Relaxed surfaces of BeLiS6Cd2InMg (P2/m)

Miller indices refer to the conventional cell with roughly a = 6.8 Å, b = 3.9 Å, c = 19.8 Å, beta = 89.7°. A slab's termination, or an adsorbate's site, needn't be the most stable one. Unless it was free, the lattice is the bulk crystal's, which may come from another functional.

A (001) slab (2 Be, 4 Cd, 2 In, 2 Li, 2 Mg and 12 S atoms), relaxed in r2SCAN+rVV10:
24
Lattice="3.9038 0 0 0 7.0044 0 0 0 30.7803" pbc="T T F"
S 1.952 2.25 7.219
S 0 5.78 7.195
In 0 3.513 8.031
Mg 1.952 6.921 8.006
S 1.952 0.006 10.47
S 0 3.474 10.585
Cd 0 1.135 11.505
Cd 1.952 4.764 11.514
S 0 0.948 14.05
S 1.952 4.892 14.014
Li 1.952 2.374 14.354
Be 0 5.909 14.559
Be 0 1.095 16.221
Li 1.952 4.63 16.426
S 0 6.056 16.731
S 1.952 2.112 16.766
Cd 1.952 2.24 19.267
Cd 0 5.87 19.275
S 0 3.53 20.196
S 1.952 6.999 20.311
In 0 3.491 22.75
Mg 1.952 0.083 22.774
S 0 1.225 23.585
S 1.952 4.754 23.561

A (001) slab (4 Be, 8 Cd, 4 In, 4 Li, 4 Mg and 24 S atoms), relaxed in r2SCAN+rVV10 with the first 26 atoms held:
48
Lattice="3.9038 0 0 0 7.0044 0 0 0 50.21" pbc="T T F"
Be 0 5.911 14.562
Be 0 1.094 16.218
Li 1.952 4.629 16.43
S 0 6.057 16.734
S 1.952 2.11 16.761
Cd 1.952 2.241 19.261
Cd 0 5.878 19.279
S 0 3.533 20.184
S 1.952 0.002 20.317
In 0 3.498 22.736
Mg 1.952 0.086 22.78
S 1.952 4.756 23.546
S 0 1.234 23.59
S 0 6.048 26.62
S 1.952 2.525 26.664
Mg 1.952 0.191 27.43
In 0 3.784 27.474
S 1.952 0.275 29.893
S 0 3.748 30.026
Cd 0 1.403 30.931
Cd 1.952 5.04 30.949
S 1.952 5.171 33.449
S 0 1.225 33.476
Li 1.952 2.652 33.78
Be 0 6.187 33.992
Be 0 1.371 35.648
S 1.952 2.25 7.219
S 0 5.78 7.195
In 0 3.513 8.031
Mg 1.952 6.921 8.006
S 1.952 0.006 10.47
S 0 3.474 10.585
Cd 0 1.135 11.505
Cd 1.952 4.764 11.514
S 0 0.948 14.05
S 1.952 4.892 14.014
Li 1.952 2.374 14.354
Li 1.952 4.907 35.856
S 1.952 2.389 36.196
S 0 6.333 36.16
Cd 1.952 2.517 38.696
Cd 0 6.147 38.705
S 0 3.807 39.625
S 1.952 0.271 39.74
Mg 1.952 0.36 42.204
In 0 3.768 42.179
S 0 1.501 43.015
S 1.952 5.031 42.991
